Relaxed point defects in CaBi4O9 (Cmc21)

Each is one defect in a periodic cell, named by the atoms that it adds and removes. Nearby atoms may have rearranged, and its site needn't be the most stable one. Unless it was free, the lattice is the bulk crystal's, which may come from another functional.

One interstitial Bi atom (Bi33Ca8O72, charge +4, atomic moments summing to 0.9 μB), loosely relaxed in r2SCAN:
113
Lattice="0 0 -11.2837 0 -11.1941 -5.6418 -12.8814 2.7985 -5.6418" pbc="T T T"
O -11.537 -8.125 -21.126
O -8.773 -7.497 -19.456
Bi -10.756 -6.956 -19.534
O -6.373 -8.526 -18.638
O -11.531 -8.519 -18.364
O -11.558 -3.031 -18.298
Bi -5.027 -10.087 -17.664
O -10.617 -6.07 -17.583
Bi -7.47 -7.146 -17.345
Bi -10.798 -4.185 -16.729
O -8.811 -3.653 -16.743
Bi -10.884 1.361 -16.501
O -5.792 -8.255 -15.971
O -6.453 -5.524 -15.767
O -6.521 -2.747 -15.786
O -11.478 -2.515 -15.532
O -11.408 -8.092 -15.428
O -2.409 -7.843 -14.833
O -10.58 -4.968 -14.754
Bi -6.358 -9.69 -14.625
Bi -5.254 -1.362 -14.575
O -10.604 0.52 -14.615
Bi -7.668 1.585 -14.565
Bi -4.977 -6.536 -14.531
Bi -7.757 -4.047 -14.534
Ca -0.089 -6.929 -14.197
O -4.25 -10.225 -14.008
O -4.183 -4.455 -13.988
Bi -2.212 -9.729 -13.948
Bi -10.862 -6.824 -13.885
Bi -2.146 -4.14 -13.942
O -8.799 -1.949 -13.888
Bi -10.79 -1.44 -13.872
O -0.083 -9.197 -13.741
O -8.916 -7.488 -13.714
O -6.515 -0.106 -13.058
O -6.483 -2.891 -12.963
O -6.405 -8.449 -12.928
O -6.446 -5.618 -12.894
O -1.55 -5.831 -12.728
O -11.526 -3.066 -12.679
O -2.394 -8.891 -11.996
O -2.264 -3.322 -11.99
O -10.575 -0.593 -11.958
O -10.678 -6.113 -11.9
Bi -7.767 -1.597 -11.791
Bi -5.207 -4.277 -11.687
Bi -7.598 -7.011 -11.64
Bi -5.161 -10.032 -11.522
Ca -0.021 -9.856 -11.412
Ca -0.097 -4.286 -11.366
O -4.15 -1.138 -11.204
Bi -10.655 1.431 -11.168
Bi -2.195 -6.998 -11.115
O -4.177 -6.488 -11.076
Bi -10.805 -4.188 -11.08
O -8.802 -3.721 -11.082
Bi -2.144 -1.418 -11.132
O -12.867 0.931 -10.971
O -0.052 -7.551 -10.868
O -0.052 -2.004 -10.776
O -6.383 -8.332 -10.16
O -6.206 -0.136 -10.214
O -6.485 -5.534 -10.12
O -6.451 -2.813 -10.145
O -1.525 -5.359 -9.877
O -11.516 -2.573 -9.871
O -1.552 0.242 -9.88
O -8.327 1.633 -9.812
O -2.355 -7.885 -9.175
O -2.381 -2.282 -9.176
O -10.611 -5.059 -9.131
O -10.706 0.453 -9.122
Bi -5.085 -1.569 -8.966
Bi -5.133 -6.784 -8.946
Bi -7.78 -4.046 -8.91
Ca -0.088 -6.865 -8.585
Ca -0.117 -1.32 -8.446
Bi -2.123 -9.771 -8.305
O -4.206 -4.555 -8.314
Bi -2.185 -4.168 -8.279
O -8.853 -1.916 -8.241
Bi -10.847 -1.473 -8.242
O -0.055 -3.647 -8.066
O -0.054 -9.144 -7.962
Bi -9.214 1.513 -7.825
O -6.484 -2.834 -7.365
O -6.485 0.049 -7.391
O -6.454 -5.676 -7.253
O -1.5 -5.803 -7.075
O -1.583 -0.176 -7.07
O -11.209 2.392 -7.106
O -2.449 -8.862 -6.383
O -10.496 -0.391 -6.371
O -2.329 -3.279 -6.336
Bi -5.202 -4.285 -6.086
Bi -7.792 -1.648 -6.096
Ca -0.09 -9.803 -5.656
Ca -0.038 -4.203 -5.736
Bi -2.16 -6.963 -5.483
Bi -2.157 -1.384 -5.455
O -4.172 -0.965 -5.467
O -4.067 -6.249 -5.384
O -8.874 1.863 -5.386
O -0.079 -7.542 -5.215
O -6.475 0.046 -4.51
O -1.458 -5.33 -4.225
O -1.424 0.265 -4.243
O -2.257 -2.232 -3.505
Ca -0.005 -1.315 -2.974
O -4.1 0.866 -2.79
O -0.022 -3.614 -2.387
O -1.38 -0.188 -1.389

One interstitial O atom (Bi32Ca8O73, charge +2), loosely relaxed in r2SCAN:
113
Lattice="0 0 -11.2837 0 -11.1941 -5.6418 -12.8814 2.7985 -5.6418" pbc="T T T"
O -11.401 -8.169 -21.136
O -8.724 -7.478 -19.486
Bi -10.733 -6.993 -19.532
O -12.871 -6.45 -19.322
O -6.397 -8.631 -18.46
O -11.413 -8.631 -18.316
O -11.444 -3.034 -18.322
O -10.553 -6.117 -17.591
Bi -7.703 -7.19 -17.44
Bi -10.745 -4.21 -16.729
O -8.754 -3.744 -16.738
O -8.741 -9.278 -16.645
O -4.036 -6.279 -16.61
O -12.875 0.842 -16.494
O -4.977 -8.834 -15.912
O -6.489 -2.755 -15.761
O -6.327 -8.343 -15.691
O -6.406 -5.517 -15.711
O -11.457 -8.163 -15.489
O -11.447 -2.578 -15.505
O -2.268 -7.881 -14.759
O -10.586 -5.099 -14.783
O -10.564 0.498 -14.788
Bi -5.236 -1.365 -14.62
Bi -7.707 1.513 -14.632
Bi -7.72 -4.097 -14.528
Bi -5.032 -6.599 -14.438
Ca -0.001 -6.943 -14.175
Ca -12.88 -4.135 -14.189
Ca -12.862 1.469 -14.175
Bi -2.139 -9.793 -13.896
O -8.731 -7.519 -13.895
Bi -10.722 -7.002 -13.908
O -4.127 -4.579 -13.915
Bi -2.113 -4.164 -13.91
O -8.789 -1.94 -13.888
Bi -10.758 -1.399 -13.912
O -6.552 -0.225 -13.015
O -6.443 -8.531 -12.915
O -6.413 -5.669 -12.88
O -6.494 -2.938 -12.928
O -11.431 -8.632 -12.677
O -1.462 -5.808 -12.677
O -11.452 -3.028 -12.675
O -2.297 -8.897 -11.959
O -10.592 -6.116 -11.967
O -2.314 -3.261 -11.964
O -10.592 -0.499 -11.97
Bi -5.305 0.95 -11.853
Bi -5.172 -9.992 -11.721
Bi -7.656 -7.182 -11.725
Bi -7.824 -1.701 -11.718
Bi -5.239 -4.308 -11.628
Ca -0.007 -9.867 -11.356
Ca -12.851 -7.058 -11.351
Ca 0.001 -4.26 -11.363
Ca -12.878 -1.45 -11.375
Bi -2.139 -7.001 -11.083
O -4.128 -6.519 -11.062
Bi -10.763 -4.218 -11.089
O -8.764 -3.775 -11.094
Bi -2.116 -1.374 -11.082
O -4.122 -0.74 -11.098
Bi -10.718 1.399 -11.069
O -0.005 -7.562 -10.871
O -12.874 0.859 -10.86
O -6.48 0.08 -10.171
O -6.433 -8.316 -10.078
O -6.429 -5.507 -10.093
O -6.473 -2.751 -10.131
O -1.445 -5.369 -9.859
O -11.432 -2.57 -9.865
O -1.421 0.234 -9.85
O -2.346 -2.277 -9.164
O -2.333 -7.894 -9.13
O -10.586 -5.102 -9.142
O -10.57 0.51 -9.128
Bi -5.143 -6.816 -8.932
Bi -7.701 -4.055 -8.868
Bi -5.24 -1.248 -8.855
Bi -7.718 1.493 -8.781
O -4.134 -4.672 -8.273
Bi -2.146 -4.19 -8.268
O -8.76 -1.868 -8.275
Bi -10.75 -1.397 -8.266
Bi -2.13 -9.76 -8.206
O -4.152 -10.285 -8.057
O -0.01 -3.63 -8.064
O -4.068 0.746 -8.107
O -0.004 -9.227 -8.026
O -12.872 -0.817 -8.03
O -6.444 -5.712 -7.29
O -6.453 -2.858 -7.33
O -6.47 -0.087 -7.331
O -1.441 -5.83 -7.043
O -1.406 -0.224 -7.019
O -2.349 -8.895 -6.272
O -2.282 -3.302 -6.329
O -10.587 -0.522 -6.317
Bi -5.197 -4.378 -6.079
Bi -7.746 -1.61 -6.091
Bi -2.128 -6.984 -5.427
Bi -2.141 -1.4 -5.449
O -4.148 -0.981 -5.434
Bi -10.744 1.378 -5.448
O -8.741 1.829 -5.444
O -0.003 -7.565 -5.217
O -6.45 0.037 -4.502
O -1.397 -5.359 -4.192
O -1.512 0.264 -4.196
O -2.277 -2.274 -3.5
Ca 0.001 -1.32 -2.912
O -1.419 -0.214 -1.385

One interstitial O atom (Bi32Ca8O73, charge +4), loosely relaxed in r2SCAN:
113
Lattice="0 0 -11.2837 0 -11.1941 -5.6418 -12.8814 2.7985 -5.6418" pbc="T T T"
O -11.397 -8.166 -21.139
Ca -12.869 -4.117 -19.81
O -8.745 -7.546 -19.497
Bi -10.735 -6.985 -19.542
O -12.871 -6.421 -19.333
O -6.426 -8.655 -18.507
O -11.41 -8.613 -18.304
O -11.424 -3.025 -18.314
O -10.533 -6.097 -17.603
Bi -7.806 -7.3 -17.454
Ca -12.873 -7.043 -16.999
Bi -10.725 -4.194 -16.721
O -8.733 -3.699 -16.695
O -12.869 0.842 -16.484
O -4.955 -8.688 -16.04
O -6.261 -2.91 -15.864
O -6.412 -5.52 -15.756
O -6.319 -8.304 -15.745
O -11.436 -8.153 -15.489
O -11.456 -2.57 -15.493
O -2.319 -7.837 -14.774
O -10.542 -5.083 -14.777
O -10.54 0.509 -14.788
Bi -5.134 -1.35 -14.638
Bi -7.703 1.458 -14.645
Bi -7.714 -4.06 -14.536
Bi -5.045 -6.616 -14.379
Ca -12.845 1.488 -14.169
Bi -2.128 -9.768 -13.906
O -8.721 -7.522 -13.899
Bi -10.712 -6.99 -13.907
O -4.112 -4.616 -13.855
Bi -2.101 -4.147 -13.9
O -8.77 -1.955 -13.91
Bi -10.753 -1.388 -13.918
O -12.877 -6.396 -13.656
O -6.403 -8.51 -12.962
O -6.483 -2.927 -12.962
O -6.504 -0.227 -13.03
O -6.421 -5.661 -12.914
O -11.421 -8.617 -12.671
O -1.451 -5.792 -12.663
O -11.442 -3.012 -12.674
O -2.313 -8.875 -11.974
O -10.567 -6.105 -11.965
O -2.322 -3.246 -11.96
O -10.569 -0.495 -11.978
Bi -5.274 0.985 -11.886
Bi -7.679 -7.216 -11.763
Bi -7.794 -1.66 -11.756
Bi -5.152 -10.017 -11.743
Bi -5.223 -4.302 -11.664
Ca -12.851 -1.438 -11.356
Ca -12.837 -7.04 -11.343
Ca -0.004 -4.26 -11.346
Bi -2.141 -6.985 -11.079
O -4.142 -6.511 -11.071
Bi -10.766 -4.21 -11.092
O -8.756 -3.747 -11.085
Bi -2.092 -1.365 -11.083
O -4.096 -0.707 -11.095
Bi -10.723 1.398 -11.066
O -8.726 1.875 -11.023
O -0.003 -7.535 -10.857
O -12.858 0.862 -10.84
O -6.415 0.141 -10.191
O -6.423 -8.361 -10.103
O -6.439 -5.509 -10.122
O -6.463 -2.712 -10.135
O -11.4 -2.561 -9.852
O -1.514 -5.33 -9.825
O -1.414 0.245 -9.846
O -10.54 -5.096 -9.151
O -2.416 -2.272 -9.161
O -2.355 -7.876 -9.133
O -10.521 0.51 -9.124
Bi -5.19 -6.882 -9.002
Bi -7.737 -4.053 -8.981
Bi -5.155 -1.201 -8.935
Bi -7.681 1.487 -8.798
Ca -0.002 -6.905 -8.543
Ca -12.867 1.491 -8.535
Bi -2.11 -9.735 -8.209
Bi -2.155 -4.145 -8.206
O -8.714 -1.881 -8.224
Bi -10.72 -1.39 -8.248
O -4.069 0.779 -8.151
O -4.176 -4.659 -7.994
O -0.017 -3.606 -8.045
O -12.854 -0.809 -8.02
O -6.456 -0.117 -7.36
O -6.524 -5.792 -7.298
O -6.356 -2.965 -7.261
O -1.434 -5.802 -7.03
O -1.403 -0.204 -7.024
O -2.42 -8.831 -6.282
O -2.299 -3.28 -6.272
O -10.541 -0.524 -6.3
Bi -5.397 -4.509 -6.114
Bi -7.696 -1.61 -6.115
Bi -10.729 1.385 -5.452
O -8.719 1.822 -5.47
Bi -2.131 -6.934 -5.425
Bi -2.104 -1.371 -5.435
O -4.105 -0.92 -5.413
O -4.054 -6.039 -5.291
O -0.006 -7.544 -5.211
O -6.439 -0.033 -4.516
O -1.383 -5.342 -4.182
O -1.474 0.283 -4.187
O -2.29 -2.252 -3.485
O -4.131 0.898 -2.448
O -1.408 -0.176 -1.371

One interstitial O atom (Bi32Ca8O73, charge -2), loosely relaxed in r2SCAN:
113
Lattice="0 0 -11.2837 0 -11.1941 -5.6418 -12.8814 2.7985 -5.6418" pbc="T T T"
O -11.377 -8.174 -21.145
Ca -12.845 -4.122 -19.798
O -8.739 -7.44 -19.548
Bi -10.73 -6.974 -19.548
O -12.864 -6.44 -19.376
O -6.467 -8.445 -18.6
O -11.42 -8.624 -18.33
O -11.425 -3.023 -18.315
O -10.598 -6.11 -17.595
Bi -7.707 -7.175 -17.353
O -4.127 -6.484 -16.7
Bi -10.742 -4.213 -16.72
O -8.748 -3.736 -16.721
O -3.158 -9.47 -16.529
O -12.854 0.83 -16.492
O -6.444 -8.33 -15.737
O -6.444 -5.528 -15.742
O -6.465 -2.728 -15.727
O -11.449 -8.151 -15.51
O -11.446 -2.571 -15.502
O -10.612 -5.081 -14.772
O -10.531 0.496 -14.776
O -2.211 -7.737 -14.651
Bi -7.701 1.568 -14.558
Bi -5.211 -6.837 -14.519
Bi -7.705 -4.059 -14.521
Bi -5.253 -1.253 -14.513
Ca -12.86 1.456 -14.17
Bi -2.173 -9.756 -14.004
O -4.158 -10.272 -13.916
O -8.739 -7.45 -13.915
Bi -10.737 -6.986 -13.902
O -4.117 -4.669 -13.889
Bi -2.139 -4.137 -13.858
O -8.773 -1.944 -13.889
Bi -10.746 -1.401 -13.908
O -12.876 -0.848 -13.706
O -6.585 -0.167 -13.015
O -6.431 -8.484 -12.93
O -6.441 -5.699 -12.916
O -6.455 -2.926 -12.919
O -11.426 -8.648 -12.687
O -1.428 -5.791 -12.662
O -11.444 -3.033 -12.678
O -2.285 -8.897 -12.014
O -10.581 -0.504 -11.967
O -10.587 -6.113 -11.948
O -2.282 -3.292 -11.911
Bi -5.18 -9.997 -11.716
Bi -7.684 -7.189 -11.705
Bi -5.201 -4.392 -11.689
Bi -7.741 -1.635 -11.716
Bi -5.332 1.156 -11.702
Ca -0.023 -9.863 -11.422
Ca -12.807 -7.083 -11.357
Ca 0.001 -4.257 -11.352
Ca -12.85 -1.435 -11.39
Bi -2.157 -7.013 -11.101
O -4.151 -6.526 -11.083
Bi -10.744 -4.211 -11.076
O -8.743 -3.768 -11.09
O -4.185 -1.003 -11.066
Bi -10.735 1.399 -11.084
O -8.743 1.878 -11.078
Bi -2.164 -1.383 -11.047
O -0.003 -7.558 -10.886
O -12.87 -4.743 -10.861
O -12.876 0.853 -10.898
O -6.428 -8.324 -10.117
O -6.465 -5.536 -10.097
O -6.444 -2.766 -10.097
O -6.543 0.004 -10.052
O -1.454 -5.377 -9.853
O -11.419 -2.543 -9.86
O -1.309 0.166 -9.814
O -2.311 -7.905 -9.147
O -10.57 -5.066 -9.12
O -2.299 -2.284 -9.111
O -10.589 0.521 -9.133
Bi -5.205 -6.832 -8.886
Bi -7.699 -4.047 -8.871
Bi -5.235 -1.264 -8.884
Bi -7.708 1.567 -8.858
Ca -0.015 -6.944 -8.555
Bi -2.162 -9.833 -8.304
Bi -2.154 -4.195 -8.266
O -8.749 -1.873 -8.251
Bi -10.737 -1.377 -8.253
O -4.171 -10.263 -8.165
O -4.15 -4.669 -8.25
O -0.027 -9.243 -8.015
O -12.867 -0.801 -8.013
O -6.449 -5.671 -7.274
O -6.454 -2.882 -7.274
O -6.459 -0.081 -7.27
O -1.475 -0.215 -7.068
O -1.455 -5.835 -7.034
O -2.289 -3.325 -6.315
O -10.555 -0.534 -6.299
O -2.193 -8.897 -6.161
Bi -5.204 -4.371 -6.059
Bi -7.71 -1.579 -6.064
Bi -2.155 -1.407 -5.478
O -8.742 1.848 -5.473
O -4.152 -0.94 -5.446
Bi -10.736 1.369 -5.442
Bi -2.119 -6.867 -5.328
O -6.451 0.077 -4.477
O -1.456 0.225 -4.257
O -1.384 -5.258 -4.183
O -2.28 -2.263 -3.498
Ca -0.002 -1.321 -2.926
O -1.447 -0.237 -1.372

One interstitial O atom (Bi32Ca8O73, charge +3, atomic moments summing to 0.9 μB), loosely relaxed in r2SCAN:
113
Lattice="0 0 -11.2837 0 -11.1941 -5.6418 -12.8814 2.7985 -5.6418" pbc="T T T"
O -11.401 -8.172 -21.137
Ca -12.879 -4.138 -19.813
O -8.738 -7.511 -19.488
Bi -10.74 -6.994 -19.536
O -12.874 -6.443 -19.323
O -6.421 -8.649 -18.482
O -11.417 -8.629 -18.311
O -11.438 -3.036 -18.318
O -10.543 -6.114 -17.595
Bi -7.758 -7.245 -17.449
Bi -10.741 -4.21 -16.726
O -8.752 -3.722 -16.711
O -8.741 -9.29 -16.65
O -4.053 -6.21 -16.617
O -12.874 0.838 -16.491
O -4.97 -8.747 -15.987
O -6.426 -2.795 -15.787
O -6.321 -8.317 -15.718
O -6.397 -5.497 -15.714
O -11.454 -8.167 -15.488
O -11.452 -2.579 -15.498
O -2.286 -7.867 -14.764
O -10.571 -5.097 -14.78
O -10.557 0.496 -14.79
Bi -5.2 -1.361 -14.624
Bi -7.713 1.487 -14.637
Bi -7.728 -4.067 -14.531
Bi -5.049 -6.601 -14.387
Ca -12.861 1.472 -14.173
Bi -2.138 -9.787 -13.9
O -8.73 -7.526 -13.895
Bi -10.722 -7.002 -13.908
O -4.124 -4.595 -13.887
Bi -2.109 -4.162 -13.904
O -8.785 -1.951 -13.89
Bi -10.762 -1.398 -13.913
O -6.536 -0.233 -13.021
O -6.429 -8.519 -12.935
O -6.415 -5.672 -12.878
O -6.497 -2.94 -12.928
O -11.43 -8.631 -12.676
O -1.46 -5.807 -12.671
O -11.449 -3.025 -12.672
O -2.308 -8.891 -11.965
O -10.583 -6.115 -11.967
O -2.316 -3.261 -11.961
O -10.581 -0.502 -11.973
Bi -5.293 0.961 -11.869
Bi -5.17 -10.004 -11.728
Bi -7.674 -7.199 -11.732
Bi -7.818 -1.686 -11.726
Bi -5.235 -4.303 -11.631
Ca -0.007 -9.865 -11.355
Ca 0 -4.265 -11.357
Ca -12.874 -1.452 -11.365
Ca -12.849 -7.057 -11.349
Bi -2.139 -6.999 -11.08
O -4.133 -6.514 -11.06
Bi -10.766 -4.22 -11.088
O -8.762 -3.765 -11.08
Bi -2.108 -1.375 -11.082
O -4.114 -0.733 -11.096
Bi -10.726 1.393 -11.068
O -0.006 -7.559 -10.864
O -12.875 0.852 -10.855
O -6.447 0.115 -10.178
O -6.437 -8.335 -10.093
O -6.437 -5.509 -10.1
O -6.472 -2.732 -10.119
O -11.422 -2.571 -9.859
O -1.467 -5.36 -9.845
O -1.421 0.235 -9.848
O -2.369 -2.278 -9.162
O -2.346 -7.892 -9.13
O -10.567 -5.104 -9.144
O -10.543 0.502 -9.128
Bi -5.161 -6.848 -8.961
Bi -7.723 -4.058 -8.912
Bi -5.201 -1.219 -8.887
Bi -7.709 1.498 -8.786
Ca -0.001 -6.927 -8.543
Ca -12.879 1.477 -8.547
Bi -10.737 -1.401 -8.259
Bi -2.124 -9.755 -8.208
O -4.153 -4.678 -8.181
Bi -2.152 -4.179 -8.246
O -8.74 -1.887 -8.246
O -4.147 -10.288 -8.072
O -0.018 -3.625 -8.051
O -4.077 0.768 -8.133
O -0.003 -9.221 -8.025
O -12.865 -0.82 -8.029
O -6.48 -5.75 -7.291
O -6.415 -2.91 -7.287
O -6.471 -0.102 -7.343
O -1.443 -5.825 -7.036
O -1.415 -0.223 -7.021
O -2.367 -8.879 -6.273
O -2.315 -3.302 -6.309
O -10.57 -0.528 -6.311
Bi -5.279 -4.445 -6.109
Bi -7.731 -1.606 -6.087
Bi -10.742 1.376 -5.451
O -8.736 1.82 -5.459
Bi -2.125 -6.975 -5.425
Bi -2.135 -1.397 -5.443
O -4.139 -0.962 -5.426
O -0.003 -7.562 -5.213
O -6.447 0.013 -4.506
O -1.402 -5.358 -4.19
O -1.504 0.264 -4.193
O -2.285 -2.272 -3.494
O -1.418 -0.205 -1.381

Ca in place of one Bi atom (Bi31Ca9O72, charge +1), loosely relaxed in r2SCAN:
112
Lattice="0 0 -11.2837 0 -11.1941 -5.6418 -12.8814 2.7985 -5.6418" pbc="T T T"
O -11.429 -8.151 -21.143
O -8.764 -7.506 -19.528
Bi -10.739 -6.982 -19.542
O -12.874 -6.404 -19.317
O -6.427 -8.484 -18.591
O -11.444 -8.621 -18.311
O -11.459 -3.026 -18.314
O -10.599 -6.111 -17.591
Bi -5.182 -10.016 -17.363
Bi -7.722 -7.216 -17.381
Ca -12.852 -1.45 -16.987
O -8.759 -3.749 -16.757
O -4.15 -6.538 -16.712
Bi -10.755 -4.204 -16.73
O -12.874 0.845 -16.485
O -6.481 -5.555 -15.785
O -6.444 -2.739 -15.775
O -6.442 -8.377 -15.742
O -11.447 -8.168 -15.5
O -11.414 -2.565 -15.487
O -2.299 -7.879 -14.774
O -10.583 -5.094 -14.789
O -10.597 0.506 -14.768
Bi -5.256 -6.899 -14.6
Bi -7.737 -4.058 -14.638
Bi -5.165 -1.251 -14.596
Bi -7.675 1.518 -14.52
Ca -0.014 -6.909 -14.189
Ca -12.873 -4.119 -14.172
Ca -12.872 1.463 -14.166
Bi -2.133 -9.775 -13.901
O -8.775 -7.525 -13.892
Bi -10.743 -6.993 -13.905
O -8.729 -1.873 -13.865
Bi -10.721 -1.395 -13.882
Bi -2.153 -4.151 -13.83
O -4.176 -4.634 -13.592
O -6.553 -5.747 -12.963
O -6.397 -3.006 -12.979
O -6.456 -8.499 -12.929
O -6.427 -0.142 -12.933
O -11.444 -8.621 -12.668
O -1.429 -5.804 -12.666
O -11.434 -3.027 -12.669
O -2.349 -8.836 -11.966
O -10.612 -6.088 -11.965
O -2.306 -3.286 -11.889
O -10.605 -0.518 -11.935
Bi -5.203 -9.973 -11.702
Bi -7.769 -7.273 -11.692
Bi -5.422 -4.494 -11.723
Bi -7.598 -1.66 -11.71
Ca 0 -9.844 -11.357
Ca -12.871 -7.03 -11.374
Bi -2.138 -6.948 -11.071
Bi -10.71 -4.185 -11.068
O -8.738 -3.703 -11.061
Bi -2.106 -1.37 -11.062
Bi -10.739 1.392 -11.081
O -8.747 1.84 -11.084
O -4.111 -6.22 -11.035
O -4.062 -0.824 -11.028
O -0.011 -7.543 -10.852
O -12.88 -4.728 -10.848
O -6.063 -2.886 -10.382
O -6.492 -5.599 -10.211
O -6.451 -8.348 -10.106
O -6.448 -0.015 -10.096
O -1.411 -5.355 -9.835
O -11.471 -2.569 -9.842
O -1.395 0.255 -9.84
O -2.356 -7.87 -9.16
O -10.478 -5.077 -9.119
O -2.285 -2.264 -9.114
O -10.603 0.506 -9.135
Bi -5.262 -6.831 -8.855
Ca -7.707 -4.046 -8.892
Bi -5.111 -1.231 -8.883
Bi -7.683 1.5 -8.879
Ca -12.875 1.47 -8.543
Bi -2.144 -9.779 -8.263
Bi -2.146 -4.178 -8.254
Bi -10.735 -1.4 -8.261
O -4.109 0.888 -8.26
O -4.121 -10.296 -8.242
O -4.129 -4.683 -8.245
O -8.771 -1.947 -8.248
O -0.012 -9.221 -8.064
O -0.001 -3.644 -8.036
O -6.537 -5.671 -7.361
O -6.418 -2.841 -7.334
O -6.423 -0.071 -7.304
O -1.45 -5.822 -7.024
O -1.434 -0.197 -7.018
O -2.285 -8.89 -6.323
O -2.303 -3.299 -6.312
O -10.613 -0.505 -6.32
Bi -5.257 -4.35 -6.155
Bi -7.68 -1.582 -6.139
Ca -0.017 -4.27 -5.713
Bi -2.158 -6.99 -5.433
Bi -2.133 -1.403 -5.44
O -4.12 -0.928 -5.442
Bi -10.748 1.391 -5.433
O -8.749 1.813 -5.435
O -0.015 -1.962 -5.218
O -6.422 0.076 -4.473
O -1.526 -5.33 -4.179
O -1.45 0.238 -4.215
O -2.346 -2.288 -3.482
O -0.019 -3.621 -2.382
O -1.426 -0.221 -1.396

Ca in place of one Bi atom (Bi31Ca9O72, charge +3), loosely relaxed in r2SCAN:
112
Lattice="0 0 -11.2837 0 -11.1941 -5.6418 -12.8814 2.7985 -5.6418" pbc="T T T"
O -11.42 -8.133 -21.138
O -8.763 -7.534 -19.535
Bi -10.73 -6.955 -19.548
O -12.843 -6.381 -19.343
O -6.408 -8.517 -18.624
O -11.445 -8.597 -18.309
O -11.461 -3.012 -18.298
O -10.562 -6.081 -17.611
Bi -5.166 -10.025 -17.452
Bi -7.721 -7.249 -17.418
Ca -12.838 -1.436 -16.961
O -8.725 -3.755 -16.771
O -4.159 -6.56 -16.72
Bi -10.734 -4.184 -16.728
O -12.862 -4.728 -16.467
O -6.445 -8.477 -15.75
O -6.487 -5.619 -15.799
O -6.417 -2.778 -15.818
O -11.48 -8.138 -15.485
O -11.321 -2.524 -15.449
O -2.3 -7.873 -14.77
O -10.532 -5.08 -14.793
O -10.535 0.521 -14.751
Bi -7.686 -4.141 -14.703
Bi -5.15 -1.295 -14.703
Bi -5.263 -6.981 -14.616
Bi -7.718 1.518 -14.587
Ca -0.034 -6.887 -14.175
Ca -12.852 -4.094 -14.157
Ca -12.88 1.487 -14.16
Bi -2.157 -9.774 -13.906
O -8.804 -7.58 -13.901
Bi -10.763 -6.963 -13.901
Bi -2.149 -4.139 -13.815
Bi -10.704 -1.344 -13.812
O -12.872 -0.821 -13.663
O -4.159 -4.687 -13.597
O -8.673 -1.839 -13.588
O -6.56 -5.785 -12.999
O -6.313 -3.072 -13.032
O -6.503 -8.511 -12.945
O -6.47 -0.229 -12.896
O -11.426 -2.995 -12.652
O -11.45 -8.569 -12.642
O -1.418 -5.786 -12.646
O -2.317 -8.829 -11.97
O -10.484 -5.999 -11.975
O -2.328 -3.281 -11.874
O -10.619 -0.492 -11.873
Bi -5.226 -9.965 -11.766
Bi -5.369 -4.6 -11.764
Bi -7.403 -1.78 -11.76
Bi -7.776 -7.265 -11.696
Ca -0.005 -9.823 -11.37
Bi -2.109 -6.945 -11.065
Bi -10.701 -4.117 -11.054
Bi -10.771 1.429 -11.065
O -4.099 -6.252 -11.038
O -8.692 -3.368 -11.002
Bi -2.147 -1.361 -11.05
O -4.108 -0.812 -11.032
O -8.783 1.892 -11.046
O -12.854 -4.715 -10.836
O 0 -1.938 -10.832
O -6.023 -2.953 -10.442
O -6.499 -5.609 -10.243
O -6.812 -0.404 -10.181
O -6.474 -8.342 -10.13
O -1.389 -5.353 -9.821
O -11.486 -2.552 -9.82
O -1.406 0.258 -9.835
O -2.356 -7.865 -9.153
O -10.298 -5.05 -9.171
O -2.316 -2.254 -9.103
O -10.597 0.539 -9.109
Bi -5.273 -6.857 -8.872
Ca -7.747 -4.092 -8.852
Bi -5.194 -1.307 -8.869
Bi -7.815 1.556 -8.881
O -4.122 -4.688 -8.26
Bi -2.138 -4.169 -8.253
O -4.136 0.875 -8.276
O -4.147 -10.272 -8.195
Bi -2.147 -9.764 -8.245
O -8.798 -1.989 -8.19
Bi -10.74 -1.376 -8.245
O -0.004 -9.184 -8.02
O -6.535 -5.686 -7.388
O -6.378 -2.826 -7.391
O -6.445 -0.069 -7.37
O -1.442 -5.81 -7.012
O -1.437 -0.179 -7.013
O -2.323 -8.887 -6.306
O -2.315 -3.291 -6.311
O -10.6 -0.487 -6.307
Bi -5.225 -4.398 -6.203
Bi -7.688 -1.591 -6.178
Ca 0 -9.812 -5.702
Ca -0.041 -4.244 -5.69
O -4.13 -0.934 -5.459
Bi -2.155 -6.98 -5.426
Bi -2.13 -1.394 -5.44
Bi -10.77 1.402 -5.428
O -8.764 1.832 -5.432
O -0.032 -1.942 -5.19
O -6.432 0.067 -4.504
O -1.534 -5.323 -4.165
O -1.475 0.259 -4.203
O -2.388 -2.284 -3.482
Ca -0.007 -1.307 -2.874
O -0.02 -3.603 -2.369
O -1.444 -0.205 -1.378
